Relaxed structures: Fm-3m TiN(100) on C2/m Lu2Si2O7(010)

7 cells of TiN(100) on 2 of Lu2Si2O7(010), with [01-3] along [100]; the film is strained by +2.7% and −4.4% in the plane and +0.6% along its normal. The learned potential PET-MAD placed the film on the substrate, for up to three pairs of terminations. DFT then relaxed up to 6 Å on each side of the interface, with the rest of the substrate held and the rest of the film rigid, and the same atoms of each slab alone.

The interface (20 Lu, 42 N, 70 O, 20 Si and 42 Ti atoms), relaxed in r2SCAN+rVV10:
194
Lattice="-1.4087 6.5516 0 -9.3987 0 0 0 0 48" pbc="T T F"
O -8.58 1.763 7.263
O -3.88 1.763 7.263
Lu -5.407 3.27 7.257
Lu -0.708 3.27 7.257
O -6.919 4.79 7.262
O -2.22 4.79 7.262
Si -7.795 1.431 8.624
Si -3.095 1.431 8.624
Si -7.71 5.116 8.621
Si -3.011 5.116 8.621
O -8.457 6.55 8.646
O -3.758 6.55 8.646
O -6.522 2.465 8.789
O -1.823 2.465 8.789
O -8.983 4.083 8.784
O -4.284 4.083 8.784
O -8.712 1.53 9.99
O -4.013 1.53 9.99
O -6.794 5.016 9.991
O -2.095 5.016 9.991
Lu -10.1 3.276 10.471
Lu -5.401 3.276 10.471
Lu -4.701 0 11.378
Lu -0.002 0 11.378
O -6.107 1.713 11.796
O -1.407 1.713 11.796
O -9.401 4.839 11.796
O -4.701 4.839 11.796
O -8.233 0.741 13.131
O -3.534 0.741 13.131
Si -7.026 1.823 13.131
Si -2.326 1.823 13.131
O -7.753 3.276 13.131
O -3.054 3.276 13.131
Si -8.481 4.728 13.131
Si -3.782 4.728 13.131
O -7.274 5.811 13.131
O -2.574 5.811 13.131
O -6.098 1.722 14.47
O -1.399 1.722 14.47
O -9.408 4.83 14.47
O -4.709 4.83 14.47
Lu -4.699 0 14.814
Lu 0 0 14.814
Lu -5.404 3.276 15.815
Lu -0.704 3.276 15.815
O -8.704 1.554 16.159
O -4.005 1.554 16.159
O -6.803 4.997 16.159
O -2.103 4.997 16.159
O -7.049 0 17.498
O -2.35 0 17.498
Si -7.777 1.452 17.498
Si -3.078 1.452 17.498
O -6.569 2.535 17.498
O -1.87 2.535 17.498
O -8.938 4.017 17.498
O -4.238 4.017 17.498
Si -7.73 5.099 17.498
Si -3.031 5.099 17.498
O -8.704 1.554 18.837
O -4.005 1.554 18.837
O -6.803 4.997 18.837
O -2.103 4.997 18.837
Lu -5.404 3.276 19.182
Lu -0.704 3.276 19.182
Lu -4.699 0 20.182
Lu 0 0 20.182
O -6.098 1.722 20.527
O -1.399 1.722 20.527
O -9.408 4.83 20.527
O -4.709 4.83 20.527
O -8.233 0.741 21.866
O -3.534 0.741 21.866
Si -7.026 1.823 21.866
Si -2.326 1.823 21.866
O -7.753 3.276 21.866
O -3.054 3.276 21.866
Si -8.481 4.728 21.866
Si -3.782 4.728 21.866
O -7.274 5.811 21.866
O -2.574 5.811 21.866
O -1.392 1.675 23.179
O -6.053 1.763 23.187
O -9.453 4.789 23.188
O -4.715 4.877 23.179
Lu -4.678 0.051 23.576
Lu -1.429 6.499 23.576
Lu -0.898 3.234 24.53
Lu -5.206 3.316 24.529
O -3.85 1.607 24.909
O -2.256 4.941 24.907
O -8.928 1.439 25.072
O -6.576 5.11 25.071
O -6.591 2.487 25.867
O -8.911 4.062 25.869
Si -7.778 1.428 26.212
Si -7.724 5.121 26.212
O -8.456 6.55 26.206
Si -3.129 1.423 26.402
Si -2.976 5.125 26.401
O -3.757 6.55 26.436
O -1.868 2.496 26.462
O -4.237 4.051 26.462
O -4.292 1.49 27.535
O -1.812 5.057 27.531
O -8.203 1.876 27.73
Lu -5.728 3.074 27.669
Lu -9.776 3.473 27.669
O -7.295 4.675 27.729
N -7.042 0 29.933
N -6.236 2.797 29.883
N -9.257 3.755 29.882
N -0.561 0.954 29.988
Ti -8.067 1.765 29.959
Ti -7.426 4.787 29.958
N -5.532 5.598 29.987
Ti -5.122 0.897 30.087
N -3.388 1.885 30.116
N -2.704 4.666 30.117
Ti -10.368 5.654 30.089
Ti -2.342 0 30.184
Ti -1.657 2.779 30.277
Ti -4.436 3.772 30.275
Ti -7.041 0 32.114
N -5.236 0.935 32.113
N -8.109 1.871 32.066
Ti -6.324 2.796 32.114
Ti -9.167 3.755 32.115
N -7.382 4.681 32.066
N -10.255 5.617 32.114
N -2.342 0 32.162
Ti -0.491 0.939 32.169
Ti -3.43 1.861 32.236
N -1.593 2.802 32.201
N -4.499 3.75 32.2
Ti -2.663 4.69 32.236
Ti -5.601 5.612 32.168
Ti -5.23 0.932 34.226
Ti -8.11 1.878 34.208
Ti -7.381 4.673 34.208
Ti -10.261 5.619 34.227
N -7.041 0 34.273
Ti -2.342 0 34.255
N -0.52 0.932 34.294
N -3.417 1.872 34.323
N -6.307 2.807 34.271
Ti -1.591 2.8 34.251
N -9.184 3.744 34.271
Ti -4.502 3.751 34.251
N -2.675 4.679 34.323
N -5.572 5.619 34.293
Ti -7.042 0.001 36.402
N -5.228 0.934 36.374
Ti -0.53 0.937 36.402
N -8.114 1.87 36.374
Ti -3.416 1.873 36.402
Ti -6.303 2.809 36.402
N -1.602 2.806 36.374
Ti -9.189 3.745 36.402
N -4.489 3.742 36.374
N -7.375 4.678 36.374
Ti -2.677 4.681 36.402
N -10.262 5.614 36.374
Ti -5.564 5.616 36.402
N -3.75 6.55 36.374
Ti -5.23 0.934 38.491
N -0.529 0.934 38.511
Ti -8.116 1.87 38.491
N -3.415 1.87 38.511
N -6.302 2.805 38.511
Ti -1.604 2.806 38.491
N -9.188 3.741 38.511
Ti -4.491 3.742 38.491
Ti -7.377 4.678 38.491
N -2.676 4.677 38.511
Ti -10.264 5.614 38.491
N -5.563 5.613 38.511
N -8.45 6.549 38.511
Ti -3.752 6.55 38.491
Ti -0.528 0.934 40.501
Ti -3.415 1.87 40.501
Ti -6.302 2.806 40.501
Ti -9.188 3.742 40.501
Ti -2.676 4.678 40.501
Ti -5.563 5.614 40.501
Ti -8.449 6.55 40.501
N -5.228 0.935 40.695
N -8.114 1.871 40.695
N -1.602 2.807 40.695
N -4.489 3.743 40.695
N -7.375 4.679 40.695
N -10.262 5.615 40.695
N -3.75 6.551 40.695

The slab of C2/m Lu2Si2O7(010) alone (20 Lu, 70 O and 20 Si atoms), relaxed in r2SCAN+rVV10:
110
Lattice="-1.4087 6.5516 0 -9.3987 0 0 0 0 33.6" pbc="T T F"
O -8.58 1.763 6.564
O -3.88 1.763 6.564
Lu -5.407 3.27 6.559
Lu -0.708 3.27 6.559
O -6.919 4.79 6.563
O -2.22 4.79 6.563
Si -7.795 1.431 7.925
Si -3.095 1.431 7.925
Si -7.71 5.116 7.923
Si -3.011 5.116 7.923
O -8.457 6.55 7.948
O -3.758 6.55 7.948
O -6.522 2.465 8.09
O -1.823 2.465 8.09
O -8.983 4.083 8.085
O -4.284 4.083 8.085
O -8.712 1.53 9.292
O -4.013 1.53 9.292
O -6.794 5.016 9.292
O -2.095 5.016 9.292
Lu -10.1 3.276 9.773
Lu -5.401 3.276 9.773
Lu -4.701 0 10.68
Lu -0.002 0 10.68
O -6.107 1.713 11.097
O -1.407 1.713 11.097
O -9.401 4.839 11.098
O -4.701 4.839 11.098
O -8.233 0.741 12.432
O -3.534 0.741 12.432
Si -7.026 1.823 12.432
Si -2.326 1.823 12.432
O -7.753 3.276 12.432
O -3.054 3.276 12.432
Si -8.481 4.728 12.432
Si -3.782 4.728 12.432
O -7.274 5.811 12.432
O -2.574 5.811 12.432
O -6.098 1.722 13.771
O -1.399 1.722 13.771
O -9.408 4.83 13.771
O -4.709 4.83 13.771
Lu -4.699 0 14.116
Lu 0 0 14.116
Lu -5.404 3.276 15.116
Lu -0.704 3.276 15.116
O -8.704 1.554 15.461
O -4.005 1.554 15.461
O -6.803 4.997 15.461
O -2.103 4.997 15.461
O -7.049 0 16.8
O -2.35 0 16.8
Si -7.777 1.452 16.8
Si -3.078 1.452 16.8
O -6.569 2.535 16.8
O -1.87 2.535 16.8
O -8.938 4.017 16.8
O -4.238 4.017 16.8
Si -7.73 5.099 16.8
Si -3.031 5.099 16.8
O -8.704 1.554 18.139
O -4.005 1.554 18.139
O -6.803 4.997 18.139
O -2.103 4.997 18.139
Lu -5.404 3.276 18.484
Lu -0.704 3.276 18.484
Lu -4.699 0 19.484
Lu 0 0 19.484
O -6.098 1.722 19.828
O -1.399 1.722 19.828
O -9.408 4.83 19.828
O -4.709 4.83 19.828
O -8.233 0.741 21.167
O -3.534 0.741 21.167
Si -7.026 1.823 21.167
Si -2.326 1.823 21.167
O -7.753 3.276 21.167
O -3.054 3.276 21.167
Si -8.481 4.728 21.167
Si -3.782 4.728 21.167
O -7.274 5.811 21.167
O -2.574 5.811 21.167
O -6.093 1.711 22.496
O -1.393 1.711 22.496
O -9.414 4.841 22.496
O -4.715 4.841 22.496
Lu -4.699 0 22.881
Lu 0 0 22.881
Lu -5.403 3.276 23.796
Lu -0.704 3.276 23.796
O -8.715 1.535 24.262
O -4.015 1.535 24.262
O -6.792 5.016 24.262
O -2.092 5.016 24.262
O -6.516 2.467 25.467
O -1.817 2.467 25.467
O -8.991 4.083 25.468
O -4.291 4.083 25.468
O -7.049 0 25.645
O -2.35 0 25.645
Si -7.794 1.437 25.623
Si -3.095 1.437 25.623
Si -7.712 5.114 25.623
Si -3.013 5.114 25.623
O -8.596 1.778 26.979
O -3.897 1.778 26.979
Lu -5.404 3.275 26.984
Lu -0.704 3.275 26.984
O -6.91 4.772 26.979
O -2.211 4.772 26.979

The strained slab of Fm-3m TiN(100) alone (42 N and 42 Ti atoms), relaxed in r2SCAN+rVV10:
84
Lattice="-1.4087 6.5516 0 -9.3987 0 0 0 0 24" pbc="T T F"
N -7.037 0 6.648
N -0.525 0.936 6.648
N -3.412 1.872 6.648
N -6.298 2.808 6.648
N -9.185 3.744 6.648
N -2.673 4.68 6.648
N -5.559 5.616 6.648
Ti -2.338 0 6.83
Ti -5.224 0.936 6.83
Ti -8.111 1.871 6.83
Ti -1.599 2.807 6.83
Ti -4.485 3.743 6.83
Ti -7.372 4.679 6.83
Ti -10.259 5.615 6.83
N -2.337 0 8.811
N -5.224 0.936 8.811
N -8.111 1.871 8.811
N -1.599 2.808 8.811
N -4.485 3.743 8.811
N -7.372 4.679 8.811
N -10.258 5.615 8.811
Ti -7.036 -0.001 8.853
Ti -0.525 0.936 8.853
Ti -3.411 1.871 8.853
Ti -6.298 2.808 8.853
Ti -9.185 3.743 8.853
Ti -2.672 4.68 8.853
Ti -5.559 5.615 8.853
Ti -2.337 0 10.905
Ti -5.224 0.935 10.905
Ti -8.111 1.872 10.905
Ti -1.598 2.807 10.905
Ti -4.485 3.744 10.905
Ti -7.371 4.679 10.905
Ti -10.258 5.615 10.905
N -7.037 0 10.972
N -0.524 0.935 10.972
N -3.411 1.872 10.972
N -6.298 2.807 10.972
N -9.184 3.744 10.972
N -2.672 4.679 10.972
N -5.559 5.615 10.972
N -5.223 0.934 13.049
N -8.11 1.87 13.049
N -1.597 2.806 13.049
N -4.484 3.742 13.049
N -7.371 4.678 13.049
N -10.257 5.614 13.049
N -3.745 6.55 13.049
Ti -7.037 0.001 13.077
Ti -0.525 0.937 13.077
Ti -3.412 1.873 13.077
Ti -6.298 2.809 13.077
Ti -9.185 3.745 13.077
Ti -2.673 4.681 13.077
Ti -5.559 5.617 13.077
Ti -5.225 0.934 15.166
N -0.524 0.934 15.186
Ti -8.112 1.87 15.166
N -3.411 1.87 15.186
N -6.297 2.806 15.186
Ti -1.599 2.806 15.166
N -9.184 3.742 15.186
Ti -4.486 3.742 15.166
Ti -7.373 4.678 15.166
N -2.672 4.678 15.186
Ti -10.259 5.614 15.166
N -5.558 5.614 15.186
N -8.445 6.549 15.186
Ti -3.747 6.55 15.166
Ti -0.524 0.934 17.176
Ti -3.41 1.87 17.176
Ti -6.297 2.806 17.176
Ti -9.184 3.742 17.176
Ti -2.671 4.678 17.176
Ti -5.558 5.614 17.176
Ti -8.445 6.55 17.176
N -2.337 -0.001 17.37
N -5.223 0.935 17.37
N -8.11 1.871 17.37
N -1.598 2.807 17.37
N -4.484 3.743 17.37
N -7.371 4.679 17.37
N -10.257 5.615 17.37
